Relaxed crystal structures

MgWO4 (F-43m), relaxed in r2SCAN+U:
{"group": "F-43m", "cell": {"a": 8.561}, "sites": [["Mg", "4a", 0, 0, 0], ["W", "4c", 0.25, 0.25, 0.25], ["O", "16e", 0.1305, 0.1305, 0.1305]]}

Sr2MgWO6 (I4/m), relaxed in r2SCAN+U:
{"group": "I4/m", "cell": {"a": 5.572, "c": 7.975}, "sites": [["Mg", "2a", 0, 0, 0], ["W", "2b", 0, 0, 0.5], ["Sr", "4d", 0, 0.5, 0.25], ["O", "4e", 0, 0, 0.2591], ["O", "8h", 0.2951, 0.2235, 0]]}

MgWO4 (P-43m), relaxed in r2SCAN+U:
{"group": "P-43m", "cell": {"a": 4.326}, "sites": [["Mg", "1a", 0, 0, 0], ["W", "1b", 0.5, 0.5, 0.5], ["O", "4e", 0.2627, 0.2627, 0.2627]]}

Cs2Mg3W4O16 (I-42d), relaxed in r2SCAN+U:
{"group": "I-42d", "cell": {"a": 12.255, "c": 12.691}, "sites": [["Mg", "4a", 0, 0, 0], ["Mg", "8d", 0.3829, 0.25, 0.125], ["Cs", "8d", 0.8706, 0.25, 0.125], ["W", "16e", 0.3965, 0.6493, 0.2788], ["O", "16e", 0.3122, 0.5666, 0.2029], ["O", "16e", 0.5272, 0.6629, 0.2172], ["O", "16e", 0.3299, 0.7786, 0.2887], ["O", "16e", 0.4101, 0.586, 0.4062]]}

Cs3Mg3VW3O16 (R3c), relaxed in r2SCAN+U:
{"group": "R3c", "cell": {"a": 17.267, "c": 10.799}, "sites": [["Cs", "18b", 0.151, 0.9627, 0.5833], ["Mg", "18b", 0.8362, 0.7884, 0.9113], ["V", "6a", 0, 0, 0.8104], ["W", "18b", 0.0943, 0.6959, 0.3944], ["O", "6a", 0, 0, 0.6573], ["O", "18b", 0.8997, 0.9097, 0.8594], ["O", "18b", 0.0462, 0.5855, 0.4442], ["O", "18b", 0.1587, 0.7076, 0.2582], ["O", "18b", 0.0063, 0.7186, 0.3586], ["O", "18b", 0.1631, 0.7673, 0.5168]]}

Cs3Mg3TaW3O16 (R3c), relaxed in r2SCAN+U:
{"group": "R3c", "cell": {"a": 17.548, "c": 10.71}, "sites": [["Cs", "18b", 0.1484, 0.9591, 0.5833], ["Mg", "18b", 0.8331, 0.7799, 0.9186], ["Ta", "6a", 0, 0, 0.8142], ["W", "18b", 0.0938, 0.6977, 0.4042], ["O", "6a", 0, 0, 0.6458], ["O", "18b", 0.8979, 0.8979, 0.8633], ["O", "18b", 0.0546, 0.5905, 0.4563], ["O", "18b", 0.1584, 0.7131, 0.2671], ["O", "18b", 0.002, 0.7123, 0.3681], ["O", "18b", 0.1586, 0.7716, 0.5266]]}
